Relaxed surfaces of Ca3Co8Ge7GaKSr (I4mm)

Miller indices refer to the conventional cell with roughly a = 4.0 Å, c = 49.8 Å. A slab's termination, or an adsorbate's site, needn't be the most stable one. Unless it was free, the lattice is the bulk crystal's, which may come from another functional.

A (001) slab (3 Ca, 8 Co, 1 Ga, 7 Ge, 1 K and 1 Sr atoms), relaxed in r2SCAN+rVV10 with the first 12 atoms held:
21
Lattice="3.9486 0 0 0 3.9486 0 0 0 36.5884" pbc="T T F"
Ca 1.974 1.974 13.016
Ge 0 0 14.364
Co 1.974 0 15.521
Co 0 1.974 15.521
Ga 1.974 1.974 16.765
Ca 0 0 18.096
Ge 1.974 1.974 19.448
Co 1.974 0 20.669
Co 0 1.974 20.669
Ge 0 0 21.877
Ca 1.974 1.974 23.211
Ge 0 0 24.557
Sr 0 0 7.815
Ge 1.974 1.974 9.192
Co 1.974 0 10.446
Co 0 1.974 10.446
Ge 0 0 11.65
Co 1.974 0 25.741
Co 0 1.974 25.741
Ge 1.974 1.974 26.948
K 0 0 28.721
